Relaxed surfaces of MgB4 (Pnma)

Miller indices refer to the conventional cell with roughly a = 5.5 Å, b = 4.4 Å, c = 7.5 Å. A slab's termination, or an adsorbate's site, needn't be the most stable one. Unless it was free, the lattice is the bulk crystal's, which may come from another functional.

A (210) slab with N added as an adsorbate (64 B, 16 Mg and 1 N atoms, net moment 1 μB), relaxed in RPBE with the first 40 atoms held:
81
Lattice="7.4881 0 0 0 10.4226 0 0 0 22.3014" pbc="T T F"
B 0.371 1.199 6.073
B 6.423 2.256 6.125
B 6.894 3.829 6.098
B 2.405 5.207 6.112
B 3.373 6.41 6.073
B 4.809 7.468 6.125
B 4.338 9.04 6.098
B 1.339 10.419 6.112
Mg 2.643 2.025 6.158
Mg 1.101 7.236 6.158
B 1.032 4.389 6.682
Mg 4.75 4.514 6.685
B 2.713 9.6 6.682
Mg 6.482 9.725 6.685
B 4.253 0.139 6.774
B 4.889 1.727 6.795
B 6.979 5.35 6.774
B 6.343 6.938 6.795
B 0.373 2.714 6.987
B 3.371 7.925 6.987
B 4.217 2.48 8.238
B 7.015 7.691 8.238
B 1.18 3.47 8.296
B 0.516 5.05 8.293
B 2.565 8.682 8.296
B 3.228 10.261 8.293
B 4.808 0.783 8.404
B 6.424 5.994 8.404
Mg 0.985 0.806 8.518
Mg 2.76 6.018 8.518
B 2.651 2.993 9.05
Mg 6.442 3.012 9.052
B 4.226 3.918 9.148
B 1.093 8.204 9.05
Mg 4.79 8.223 9.052
B 7.006 9.129 9.148
B 6.289 0.274 9.213
B 3.237 1.283 9.192
B 4.943 5.485 9.213
B 0.507 6.494 9.192
B 6.964 1.006 10.629
B 2.528 2.014 10.604
B 4.257 6.218 10.6
B 1.205 7.229 10.584
B 3.283 3.581 10.662
Mg 1.08 4.504 10.71
B 4.86 4.52 10.747
B 0.469 8.786 10.654
Mg 2.677 9.636 10.737
B 6.383 9.716 10.741
Mg 4.699 1.364 11.236
Mg 6.5 6.673 11.272
B 1.029 1.505 11.432
B 2.692 6.713 11.393
B 6.347 4.049 11.486
B 4.269 7.657 11.487
B 4.905 9.241 11.493
B 6.895 2.422 11.581
B 3.307 5.015 11.576
B 0.448 10.221 11.572
B 7.247 4.84 12.711
B 4.106 9.973 12.832
B 1.088 0.526 13.024
Mg 2.731 2.991 13.049
B 2.665 5.768 12.989
B 3.281 7.324 13.018
B 0.459 2.147 13.062
B 6.521 3.294 13.141
Mg 1.034 8.185 13.108
B 4.791 8.313 13.088
Mg 6.317 0.142 13.531
B 1.148 5.271 13.649
B 0.659 3.71 13.664
B 7.177 6.32 13.671
B 6.176 7.491 13.655
B 3.152 8.829 13.685
B 2.591 10.377 13.69
B 3.993 0.924 13.829
Mg 4.881 5.449 13.851
N 5.349 3.425 14.134
B 4.741 2.228 14.181

A (210) slab with N added as an adsorbate (64 B, 16 Mg and 1 N atoms), relaxed in RPBE with the first 40 atoms held:
81
Lattice="7.4881 0 0 0 10.4226 0 0 0 22.3014" pbc="T T F"
B 0.371 1.199 6.073
B 6.423 2.256 6.125
B 6.894 3.829 6.098
B 2.405 5.207 6.112
B 3.373 6.41 6.073
B 4.809 7.468 6.125
B 4.338 9.04 6.098
B 1.339 10.419 6.112
Mg 2.643 2.025 6.158
Mg 1.101 7.236 6.158
B 1.032 4.389 6.682
Mg 4.75 4.514 6.685
B 2.713 9.6 6.682
Mg 6.482 9.725 6.685
B 4.253 0.139 6.774
B 4.889 1.727 6.795
B 6.979 5.35 6.774
B 6.343 6.938 6.795
B 0.373 2.714 6.987
B 3.371 7.925 6.987
B 4.217 2.48 8.238
B 7.015 7.691 8.238
B 1.18 3.47 8.296
B 0.516 5.05 8.293
B 2.565 8.682 8.296
B 3.228 10.261 8.293
B 4.808 0.783 8.404
B 6.424 5.994 8.404
Mg 0.985 0.806 8.518
Mg 2.76 6.018 8.518
B 2.651 2.993 9.05
Mg 6.442 3.012 9.052
B 4.226 3.918 9.148
B 1.093 8.204 9.05
Mg 4.79 8.223 9.052
B 7.006 9.129 9.148
B 6.289 0.274 9.213
B 3.237 1.283 9.192
B 4.943 5.485 9.213
B 0.507 6.494 9.192
B 6.97 0.992 10.623
B 2.55 2.023 10.583
B 4.21 6.231 10.597
B 1.174 7.233 10.586
B 0.492 8.801 10.634
B 3.253 3.599 10.662
B 6.411 9.705 10.742
B 4.811 4.512 10.772
Mg 2.732 9.77 10.775
Mg 1.072 4.374 10.916
Mg 6.454 6.598 11.301
B 1.082 1.519 11.37
Mg 4.697 1.671 11.362
B 2.65 6.755 11.365
B 6.964 2.425 11.522
B 6.263 3.99 11.544
B 4.226 7.7 11.474
B 4.955 9.244 11.497
B 3.255 5.047 11.582
B 0.497 10.228 11.558
B 7.053 4.746 12.863
B 2.548 5.821 12.95
B 4.275 10.027 12.879
B 1.193 0.575 12.959
B 0.532 2.161 12.991
B 3.229 7.384 13.013
Mg 0.984 8.091 13.045
B 6.454 3.034 13.13
B 4.773 8.309 13.078
Mg 6.425 0.396 13.455
B 2.719 0.138 13.649
B 1.032 5.275 13.643
B 3.161 8.943 13.629
B 0.589 3.674 13.683
B 7.064 6.273 13.738
B 6.086 7.453 13.675
B 4.188 0.973 13.87
Mg 4.666 5.403 14.019
B 4.981 2.589 14.07
Mg 2.543 2.651 14.364
N 4.27 3.579 14.761

A (210) slab with O added as an adsorbate (64 B, 16 Mg and 1 O atoms, net moment 1 μB), relaxed in r2SCAN with the first 40 atoms held:
81
Lattice="7.3971 0 0 0 10.3349 0 0 0 22.2581" pbc="T T F"
B 0.358 1.185 6.088
Mg 2.596 2.015 6.142
B 6.332 2.249 6.131
B 6.815 3.803 6.099
B 2.387 5.161 6.124
B 3.34 6.352 6.088
Mg 1.103 7.182 6.142
B 4.764 7.417 6.131
B 4.281 8.97 6.099
B 1.312 10.328 6.124
B 1.029 4.344 6.697
Mg 4.699 4.466 6.703
B 2.67 9.511 6.697
Mg 6.397 9.634 6.703
B 4.193 0.141 6.77
B 4.811 1.721 6.79
B 6.903 5.309 6.77
B 6.285 6.888 6.79
B 0.359 2.689 6.989
B 3.339 7.857 6.989
B 4.155 2.459 8.223
B 6.941 7.627 8.223
B 1.15 3.43 8.297
B 0.508 5 8.29
B 2.549 8.598 8.297
B 3.191 10.167 8.29
B 4.754 0.779 8.382
B 6.342 5.946 8.382
Mg 0.978 0.819 8.498
Mg 2.721 5.986 8.498
B 2.609 2.953 9.048
B 1.09 8.121 9.048
Mg 6.352 2.97 9.054
B 4.167 3.882 9.126
Mg 4.744 8.138 9.054
B 6.929 9.049 9.126
B 6.225 0.271 9.186
B 3.202 1.261 9.183
B 4.871 5.438 9.186
B 0.497 6.429 9.183
B 6.886 0.981 10.589
B 2.531 1.989 10.563
B 3.227 3.549 10.643
B 4.171 6.172 10.567
B 1.155 7.157 10.566
B 0.477 8.713 10.617
B 4.768 4.471 10.725
B 6.318 9.625 10.704
Mg 2.683 9.686 10.763
Mg 1.074 4.357 10.851
B 1.072 1.491 11.341
Mg 6.382 6.541 11.272
B 2.623 6.684 11.339
Mg 4.639 1.595 11.373
B 4.185 7.621 11.436
B 6.885 2.4 11.476
B 6.212 3.962 11.49
B 4.873 9.165 11.459
B 0.475 10.128 11.533
B 3.233 4.988 11.554
B 6.99 4.707 12.803
B 4.209 9.941 12.835
B 1.18 0.555 12.918
B 0.519 2.13 12.94
B 2.534 5.763 12.904
B 3.189 7.323 12.951
Mg 0.98 8.018 13.005
B 4.722 8.24 13.03
B 6.38 3.016 13.065
Mg 6.353 0.349 13.481
B 2.695 0.118 13.617
B 0.598 3.636 13.623
B 1.038 5.22 13.598
B 6.016 7.376 13.624
B 3.115 8.849 13.597
B 6.985 6.209 13.688
B 4.162 1.018 13.75
Mg 4.642 5.314 13.827
B 4.928 2.554 13.899
Mg 2.554 2.618 14.121
O 4.218 3.559 14.564

A (210) slab with S added as an adsorbate (64 B, 16 Mg and 1 S atoms, net moment 1 μB), relaxed in r2SCAN with the first 40 atoms held:
81
Lattice="7.3971 0 0 0 10.3349 0 0 0 22.2581" pbc="T T F"
B 0.358 1.185 6.088
Mg 2.596 2.015 6.142
B 6.332 2.249 6.131
B 6.815 3.803 6.099
B 2.387 5.161 6.124
B 3.34 6.352 6.088
Mg 1.103 7.182 6.142
B 4.764 7.417 6.131
B 4.281 8.97 6.099
B 1.312 10.328 6.124
B 1.029 4.344 6.697
Mg 4.699 4.466 6.703
B 2.67 9.511 6.697
Mg 6.397 9.634 6.703
B 4.193 0.141 6.77
B 4.811 1.721 6.79
B 6.903 5.309 6.77
B 6.285 6.888 6.79
B 0.359 2.689 6.989
B 3.339 7.857 6.989
B 4.155 2.459 8.223
B 6.941 7.627 8.223
B 1.15 3.43 8.297
B 0.508 5 8.29
B 2.549 8.598 8.297
B 3.191 10.167 8.29
B 4.754 0.779 8.382
B 6.342 5.946 8.382
Mg 0.978 0.819 8.498
Mg 2.721 5.986 8.498
B 2.609 2.953 9.048
B 1.09 8.121 9.048
Mg 6.352 2.97 9.054
B 4.167 3.882 9.126
Mg 4.744 8.138 9.054
B 6.929 9.049 9.126
B 6.225 0.271 9.186
B 3.202 1.261 9.183
B 4.871 5.438 9.186
B 0.497 6.429 9.183
B 6.874 0.983 10.593
B 2.529 1.99 10.563
B 3.218 3.555 10.636
B 4.171 6.167 10.571
B 1.157 7.156 10.568
B 0.485 8.717 10.613
B 4.765 4.467 10.725
B 6.32 9.624 10.702
Mg 2.696 9.728 10.754
Mg 1.069 4.349 10.874
B 1.069 1.493 11.346
Mg 6.382 6.537 11.275
B 2.625 6.678 11.345
B 4.189 7.616 11.438
B 4.874 9.159 11.449
Mg 4.625 1.729 11.465
B 6.884 2.403 11.48
B 6.202 3.959 11.498
B 0.478 10.132 11.526
B 3.236 4.982 11.562
B 6.974 4.701 12.823
B 4.193 9.941 12.8
B 1.175 0.556 12.921
B 0.506 2.125 12.95
B 2.543 5.752 12.917
B 3.195 7.319 12.954
Mg 0.994 8.027 12.99
B 4.729 8.246 13.025
B 6.353 3.008 13.076
Mg 6.345 0.275 13.45
B 2.691 0.105 13.621
B 0.592 3.632 13.628
B 1.034 5.214 13.599
B 6.049 7.41 13.614
B 3.125 8.847 13.596
B 6.996 6.224 13.68
B 4.157 1.001 13.753
Mg 4.651 5.444 13.933
B 4.988 2.437 13.997
Mg 2.481 2.51 14.268
S 4.358 3.537 15.388

A (210) slab with S added as an adsorbate (64 B, 16 Mg and 1 S atoms), relaxed in r2SCAN with the first 40 atoms held:
81
Lattice="7.3971 0 0 0 10.3349 0 0 0 22.2581" pbc="T T F"
B 0.358 1.185 6.088
Mg 2.596 2.015 6.142
B 6.332 2.249 6.131
B 6.815 3.803 6.099
B 2.387 5.161 6.124
B 3.34 6.352 6.088
Mg 1.103 7.182 6.142
B 4.764 7.417 6.131
B 4.281 8.97 6.099
B 1.312 10.328 6.124
B 1.029 4.344 6.697
Mg 4.699 4.466 6.703
B 2.67 9.511 6.697
Mg 6.397 9.634 6.703
B 4.193 0.141 6.77
B 4.811 1.721 6.79
B 6.903 5.309 6.77
B 6.285 6.888 6.79
B 0.359 2.689 6.989
B 3.339 7.857 6.989
B 4.155 2.459 8.223
B 6.941 7.627 8.223
B 1.15 3.43 8.297
B 0.508 5 8.29
B 2.549 8.598 8.297
B 3.191 10.167 8.29
B 4.754 0.779 8.382
B 6.342 5.946 8.382
Mg 0.978 0.819 8.498
Mg 2.721 5.986 8.498
B 2.609 2.953 9.048
B 1.09 8.121 9.048
Mg 6.352 2.97 9.054
B 4.167 3.882 9.126
Mg 4.744 8.138 9.054
B 6.929 9.049 9.126
B 6.225 0.271 9.186
B 3.202 1.261 9.183
B 4.871 5.438 9.186
B 0.497 6.429 9.183
B 6.895 1.002 10.569
B 2.523 1.985 10.574
B 3.24 3.535 10.645
B 4.192 6.168 10.567
B 1.166 7.154 10.569
B 0.46 8.708 10.631
Mg 1.058 4.43 10.708
B 4.801 4.486 10.727
Mg 2.642 9.621 10.693
B 6.301 9.645 10.706
Mg 4.667 1.443 11.27
Mg 6.41 6.587 11.265
B 1.047 1.474 11.369
B 2.641 6.65 11.352
B 4.198 7.604 11.445
B 4.837 9.17 11.445
B 6.893 2.431 11.474
B 6.272 4.008 11.506
B 3.235 4.963 11.537
B 0.445 10.129 11.533
B 4.036 9.907 12.749
B 7.025 4.724 12.868
B 2.558 5.736 12.924
B 1.098 0.532 12.965
B 0.481 2.108 12.951
B 3.197 7.294 12.964
Mg 0.989 8.112 13.05
B 4.707 8.27 13.038
B 6.331 3.07 13.086
Mg 2.681 2.917 13.192
B 2.617 0.01 13.623
Mg 6.285 0.201 13.629
B 5.004 2.221 13.645
B 6.053 7.465 13.628
B 3.101 8.794 13.637
B 4.042 1.047 13.682
B 1.079 5.286 13.715
Mg 4.752 5.439 13.661
B 6.981 6.264 13.687
B 0.522 3.538 13.763
S 1.345 4.18 15.275

A (210) slab with S added as an adsorbate (64 B, 16 Mg and 1 S atoms), relaxed in r2SCAN with the first 40 atoms held:
81
Lattice="7.3971 0 0 0 10.3349 0 0 0 22.2581" pbc="T T F"
B 0.358 1.185 6.088
Mg 2.596 2.015 6.142
B 6.332 2.249 6.131
B 6.815 3.803 6.099
B 2.387 5.161 6.124
B 3.34 6.352 6.088
Mg 1.103 7.182 6.142
B 4.764 7.417 6.131
B 4.281 8.97 6.099
B 1.312 10.328 6.124
B 1.029 4.344 6.697
Mg 4.699 4.466 6.703
B 2.67 9.511 6.697
Mg 6.397 9.634 6.703
B 4.193 0.141 6.77
B 4.811 1.721 6.79
B 6.903 5.309 6.77
B 6.285 6.888 6.79
B 0.359 2.689 6.989
B 3.339 7.857 6.989
B 4.155 2.459 8.223
B 6.941 7.627 8.223
B 1.15 3.43 8.297
B 0.508 5 8.29
B 2.549 8.598 8.297
B 3.191 10.167 8.29
B 4.754 0.779 8.382
B 6.342 5.946 8.382
Mg 0.978 0.819 8.498
Mg 2.721 5.986 8.498
B 2.609 2.953 9.048
B 1.09 8.121 9.048
Mg 6.352 2.97 9.054
B 4.167 3.882 9.126
Mg 4.744 8.138 9.054
B 6.929 9.049 9.126
B 6.225 0.271 9.186
B 3.202 1.261 9.183
B 4.871 5.438 9.186
B 0.497 6.429 9.183
B 6.897 0.999 10.56
B 2.541 1.978 10.591
B 3.237 3.541 10.646
B 4.192 6.167 10.574
B 1.172 7.157 10.574
B 0.47 8.713 10.625
Mg 1.048 4.452 10.695
B 4.785 4.48 10.71
Mg 2.656 9.647 10.744
B 6.306 9.637 10.7
Mg 4.707 1.408 11.329
Mg 6.413 6.614 11.254
B 1.042 1.474 11.372
B 6.88 2.432 11.446
B 6.245 4 11.443
B 2.646 6.651 11.38
B 3.246 4.97 11.543
B 4.203 7.607 11.455
B 4.853 9.165 11.45
B 0.435 10.132 11.526
B 7.048 4.745 12.749
B 4.112 9.928 12.795
B 1.081 0.527 12.946
B 0.45 2.1 12.983
B 6.364 3.114 13.023
B 2.596 5.716 12.978
B 3.218 7.301 12.993
Mg 1.019 8.114 13.032
Mg 2.665 2.915 13.071
B 4.736 8.268 13.055
B 2.605 0.032 13.592
B 0.568 3.621 13.636
B 1.071 5.174 13.609
B 6.1 7.444 13.626
B 3.118 8.82 13.649
Mg 4.803 5.423 13.651
B 7.042 6.244 13.651
Mg 6.34 0.071 13.765
B 4.036 1.054 13.75
B 5.08 2.338 13.8
S 5.113 1.409 15.417

A (210) slab with S added as an adsorbate (64 B, 16 Mg and 1 S atoms), relaxed in r2SCAN with the first 40 atoms held:
81
Lattice="7.3971 0 0 0 10.3349 0 0 0 22.2581" pbc="T T F"
B 0.358 1.185 6.088
Mg 2.596 2.015 6.142
B 6.332 2.249 6.131
B 6.815 3.803 6.099
B 2.387 5.161 6.124
B 3.34 6.352 6.088
Mg 1.103 7.182 6.142
B 4.764 7.417 6.131
B 4.281 8.97 6.099
B 1.312 10.328 6.124
B 1.029 4.344 6.697
Mg 4.699 4.466 6.703
B 2.67 9.511 6.697
Mg 6.397 9.634 6.703
B 4.193 0.141 6.77
B 4.811 1.721 6.79
B 6.903 5.309 6.77
B 6.285 6.888 6.79
B 0.359 2.689 6.989
B 3.339 7.857 6.989
B 4.155 2.459 8.223
B 6.941 7.627 8.223
B 1.15 3.43 8.297
B 0.508 5 8.29
B 2.549 8.598 8.297
B 3.191 10.167 8.29
B 4.754 0.779 8.382
B 6.342 5.946 8.382
Mg 0.978 0.819 8.498
Mg 2.721 5.986 8.498
B 2.609 2.953 9.048
B 1.09 8.121 9.048
Mg 6.352 2.97 9.054
B 4.167 3.882 9.126
Mg 4.744 8.138 9.054
B 6.929 9.049 9.126
B 6.225 0.271 9.186
B 3.202 1.261 9.183
B 4.871 5.438 9.186
B 0.497 6.429 9.183
B 6.931 0.999 10.57
B 2.542 1.992 10.567
B 3.231 3.555 10.638
B 4.201 6.166 10.567
B 1.147 7.149 10.573
B 0.441 8.689 10.643
Mg 1.042 4.492 10.704
B 4.794 4.48 10.724
B 6.306 9.661 10.725
Mg 2.606 9.538 10.77
Mg 4.688 1.421 11.245
B 2.625 6.652 11.347
B 1.095 1.483 11.352
Mg 6.424 6.627 11.417
B 4.19 7.615 11.43
B 6.935 2.445 11.46
B 6.243 3.994 11.495
B 3.254 4.98 11.549
B 4.834 9.175 11.484
B 0.471 10.122 11.528
B 7.003 4.707 12.833
B 1.179 0.542 12.922
B 0.56 2.127 12.947
B 3.152 7.351 12.854
B 4.16 9.875 12.911
B 2.609 5.74 12.976
B 4.782 8.234 13.032
Mg 2.801 3.045 13.058
B 6.432 3.05 13.062
Mg 6.403 0.099 13.501
B 2.714 0.178 13.486
B 5.139 2.234 13.637
B 4.128 1.097 13.691
B 0.632 3.607 13.656
B 1.048 5.168 13.66
B 6.108 7.412 13.67
B 6.958 6.159 13.779
B 3.215 8.72 13.801
Mg 1.267 7.541 14.216
Mg 4.295 6.46 14.715
S 2.994 8.393 15.684

A (210) slab (64 B and 16 Mg atoms), relaxed in r2SCAN with the first 40 atoms held:
80
Lattice="7.3971 0 0 0 10.3349 0 0 0 22.2581" pbc="T T F"
B 0.358 1.185 6.088
Mg 2.596 2.015 6.142
B 6.332 2.249 6.131
B 6.815 3.803 6.099
B 2.387 5.161 6.124
B 3.34 6.352 6.088
Mg 1.103 7.182 6.142
B 4.764 7.417 6.131
B 4.281 8.97 6.099
B 1.312 10.328 6.124
B 1.029 4.344 6.697
Mg 4.699 4.466 6.703
B 2.67 9.511 6.697
Mg 6.397 9.634 6.703
B 4.193 0.141 6.77
B 4.811 1.721 6.79
B 6.903 5.309 6.77
B 6.285 6.888 6.79
B 0.359 2.689 6.989
B 3.339 7.857 6.989
B 4.155 2.459 8.223
B 6.941 7.627 8.223
B 1.15 3.43 8.297
B 0.508 5 8.29
B 2.549 8.598 8.297
B 3.191 10.167 8.29
B 4.754 0.779 8.382
B 6.342 5.946 8.382
Mg 0.978 0.819 8.498
Mg 2.721 5.986 8.498
B 2.609 2.953 9.048
B 1.09 8.121 9.048
Mg 6.352 2.97 9.054
B 4.167 3.882 9.126
Mg 4.744 8.138 9.054
B 6.929 9.049 9.126
B 6.225 0.271 9.186
B 3.202 1.261 9.183
B 4.871 5.438 9.186
B 0.497 6.429 9.183
B 6.901 0.996 10.575
B 2.527 1.986 10.574
B 3.231 3.541 10.634
B 4.195 6.164 10.575
B 1.172 7.154 10.574
B 0.466 8.708 10.633
Mg 1.045 4.453 10.703
B 4.789 4.472 10.711
Mg 2.651 9.621 10.706
B 6.306 9.64 10.711
Mg 4.677 1.436 11.262
Mg 6.419 6.604 11.262
B 1.056 1.477 11.377
B 2.642 6.643 11.377
B 6.891 2.425 11.468
B 6.248 3.994 11.462
B 3.244 4.964 11.537
B 4.205 7.593 11.469
B 4.847 9.163 11.463
B 0.454 10.132 11.537
B 7.039 4.734 12.77
B 4.057 9.903 12.771
B 1.111 0.535 12.969
B 0.494 2.116 12.987
B 2.586 5.703 12.97
B 3.203 7.283 12.989
Mg 2.699 2.959 13.056
B 6.369 3.079 13.061
Mg 0.997 8.129 13.06
B 4.726 8.247 13.062
B 2.633 0.008 13.63
Mg 6.295 0.243 13.622
B 5.01 2.263 13.634
B 1.064 5.175 13.629
Mg 4.799 5.409 13.626
B 6.085 7.43 13.635
B 4.055 1.073 13.672
B 0.582 3.621 13.659
B 7.039 6.239 13.672
B 3.115 8.79 13.659

A (210) slab (64 B and 16 Mg atoms), relaxed in HSE06+D4 with the first 40 atoms held:
80
Lattice="7.3971 0 0 0 10.3349 0 0 0 22.2581" pbc="T T F"
B 0.358 1.185 6.088
Mg 2.596 2.015 6.142
B 6.332 2.249 6.131
B 6.815 3.803 6.099
B 2.387 5.161 6.124
B 3.34 6.352 6.088
Mg 1.103 7.182 6.142
B 4.764 7.417 6.131
B 4.281 8.97 6.099
B 1.312 10.328 6.124
B 1.029 4.344 6.697
Mg 4.699 4.466 6.703
B 2.67 9.511 6.697
Mg 6.397 9.634 6.703
B 4.193 0.141 6.77
B 4.811 1.721 6.79
B 6.903 5.309 6.77
B 6.285 6.888 6.79
B 0.359 2.689 6.989
B 3.339 7.857 6.989
B 4.155 2.459 8.223
B 6.941 7.627 8.223
B 1.15 3.43 8.297
B 0.508 5 8.29
B 2.549 8.598 8.297
B 3.191 10.167 8.29
B 4.754 0.779 8.382
B 6.342 5.946 8.382
Mg 0.978 0.819 8.498
Mg 2.721 5.986 8.498
B 2.609 2.953 9.048
B 1.09 8.121 9.048
Mg 6.352 2.97 9.054
B 4.167 3.882 9.126
Mg 4.744 8.138 9.054
B 6.929 9.049 9.126
B 6.225 0.271 9.186
B 3.202 1.261 9.183
B 4.871 5.438 9.186
B 0.497 6.429 9.183
B 6.904 0.996 10.553
B 2.521 1.994 10.553
B 3.231 3.545 10.616
B 4.192 6.163 10.553
B 1.177 7.161 10.553
B 0.468 8.712 10.616
Mg 1.047 4.439 10.682
B 4.782 4.474 10.694
Mg 2.651 9.607 10.682
B 6.314 9.641 10.694
Mg 4.678 1.433 11.185
Mg 6.418 6.6 11.185
B 1.05 1.488 11.335
B 2.648 6.655 11.335
B 6.886 2.428 11.431
B 6.246 3.996 11.418
B 4.21 7.596 11.431
B 4.85 9.163 11.418
B 3.238 4.974 11.511
B 0.46 10.141 11.511
B 7.047 4.75 12.697
B 4.049 9.917 12.697
B 1.124 0.565 12.917
B 0.491 2.136 12.935
B 2.575 5.732 12.917
B 3.208 7.303 12.935
Mg 2.694 2.903 12.98
B 6.379 3.103 13.009
Mg 1.005 8.07 12.98
B 4.717 8.271 13.009
Mg 6.302 0.244 13.503
Mg 4.794 5.412 13.503
B 2.641 0.036 13.564
B 4.076 1.081 13.595
B 5.03 2.264 13.559
B 0.595 3.648 13.591
B 1.058 5.203 13.564
B 7.019 6.249 13.595
B 6.066 7.431 13.559
B 3.103 8.816 13.591

A (210) slab with O added as an adsorbate (64 B, 16 Mg and 1 O atoms), relaxed in HSE06+D4 with the first 40 atoms held:
81
Lattice="7.3971 0 0 0 10.3349 0 0 0 22.2581" pbc="T T F"
B 0.358 1.185 6.088
Mg 2.596 2.015 6.142
B 6.332 2.249 6.131
B 6.815 3.803 6.099
B 2.387 5.161 6.124
B 3.34 6.352 6.088
Mg 1.103 7.182 6.142
B 4.764 7.417 6.131
B 4.281 8.97 6.099
B 1.312 10.328 6.124
B 1.029 4.344 6.697
Mg 4.699 4.466 6.703
B 2.67 9.511 6.697
Mg 6.397 9.634 6.703
B 4.193 0.141 6.77
B 4.811 1.721 6.79
B 6.903 5.309 6.77
B 6.285 6.888 6.79
B 0.359 2.689 6.989
B 3.339 7.857 6.989
B 4.155 2.459 8.223
B 6.941 7.627 8.223
B 1.15 3.43 8.297
B 0.508 5 8.29
B 2.549 8.598 8.297
B 3.191 10.167 8.29
B 4.754 0.779 8.382
B 6.342 5.946 8.382
Mg 0.978 0.819 8.498
Mg 2.721 5.986 8.498
B 2.609 2.953 9.048
B 1.09 8.121 9.048
Mg 6.352 2.97 9.054
B 4.167 3.882 9.126
Mg 4.744 8.138 9.054
B 6.929 9.049 9.126
B 6.225 0.271 9.186
B 3.202 1.261 9.183
B 4.871 5.438 9.186
B 0.497 6.429 9.183
B 4.154 6.181 10.545
B 1.156 7.165 10.549
B 6.918 0.98 10.551
B 2.53 1.996 10.559
B 3.232 3.553 10.639
B 0.476 8.712 10.599
B 4.76 4.484 10.708
Mg 2.673 9.63 10.655
B 6.334 9.63 10.683
Mg 1.068 4.342 10.78
Mg 4.671 1.472 11.134
Mg 6.377 6.523 11.18
B 1.068 1.496 11.305
B 2.62 6.688 11.321
B 6.87 2.395 11.443
B 6.196 3.958 11.448
B 4.179 7.632 11.408
B 4.874 9.177 11.408
B 3.225 4.999 11.53
B 0.5 10.132 11.491
B 6.996 4.716 12.718
B 4.204 9.958 12.74
B 1.17 0.578 12.871
B 0.486 2.132 12.899
B 2.528 5.781 12.876
B 3.214 7.322 12.944
Mg 0.987 7.945 12.917
B 6.37 3.03 13.012
B 4.726 8.269 12.966
Mg 6.352 0.264 13.277
B 2.698 0.173 13.512
B 1.024 5.216 13.549
B 6.009 7.383 13.55
B 3.132 8.884 13.519
B 0.565 3.648 13.58
B 6.956 6.206 13.609
B 4.142 1.007 13.673
Mg 4.654 5.311 13.721
B 4.936 2.585 13.827
Mg 2.539 2.672 13.904
O 4.198 3.554 14.457

A (210) slab with S added as an adsorbate (64 B, 16 Mg and 1 S atoms), relaxed in HSE06+D4 with the first 40 atoms held:
81
Lattice="7.3971 0 0 0 10.3349 0 0 0 22.2581" pbc="T T F"
B 0.358 1.185 6.088
Mg 2.596 2.015 6.142
B 6.332 2.249 6.131
B 6.815 3.803 6.099
B 2.387 5.161 6.124
B 3.34 6.352 6.088
Mg 1.103 7.182 6.142
B 4.764 7.417 6.131
B 4.281 8.97 6.099
B 1.312 10.328 6.124
B 1.029 4.344 6.697
Mg 4.699 4.466 6.703
B 2.67 9.511 6.697
Mg 6.397 9.634 6.703
B 4.193 0.141 6.77
B 4.811 1.721 6.79
B 6.903 5.309 6.77
B 6.285 6.888 6.79
B 0.359 2.689 6.989
B 3.339 7.857 6.989
B 4.155 2.459 8.223
B 6.941 7.627 8.223
B 1.15 3.43 8.297
B 0.508 5 8.29
B 2.549 8.598 8.297
B 3.191 10.167 8.29
B 4.754 0.779 8.382
B 6.342 5.946 8.382
Mg 0.978 0.819 8.498
Mg 2.721 5.986 8.498
B 2.609 2.953 9.048
B 1.09 8.121 9.048
Mg 6.352 2.97 9.054
B 4.167 3.882 9.126
Mg 4.744 8.138 9.054
B 6.929 9.049 9.126
B 6.225 0.271 9.186
B 3.202 1.261 9.183
B 4.871 5.438 9.186
B 0.497 6.429 9.183
B 6.897 0.998 10.549
B 4.188 6.167 10.546
B 1.171 7.163 10.549
B 2.517 1.994 10.554
B 3.238 3.54 10.627
B 0.463 8.713 10.612
Mg 1.058 4.412 10.691
B 4.795 4.486 10.709
Mg 2.642 9.61 10.671
B 6.308 9.644 10.691
Mg 4.664 1.447 11.2
Mg 6.411 6.583 11.19
B 1.042 1.481 11.327
B 2.646 6.663 11.308
B 6.887 2.431 11.438
B 4.202 7.606 11.411
B 4.84 9.17 11.405
B 6.269 4.004 11.461
B 3.229 4.974 11.507
B 0.451 10.136 11.506
B 4.03 9.918 12.683
B 7.035 4.733 12.795
B 1.11 0.554 12.914
B 0.479 2.12 12.9
B 2.545 5.763 12.87
B 3.199 7.311 12.913
B 6.34 3.089 13.035
Mg 0.994 8.069 12.976
B 4.698 8.287 12.989
Mg 2.676 2.869 13.167
Mg 6.29 0.204 13.501
Mg 4.75 5.429 13.531
B 2.625 0.03 13.565
B 4.065 1.05 13.615
B 5.023 2.22 13.578
B 6.966 6.269 13.611
B 6.032 7.455 13.555
B 3.091 8.815 13.576
B 0.53 3.558 13.694
B 1.072 5.31 13.651
S 1.355 4.209 15.192
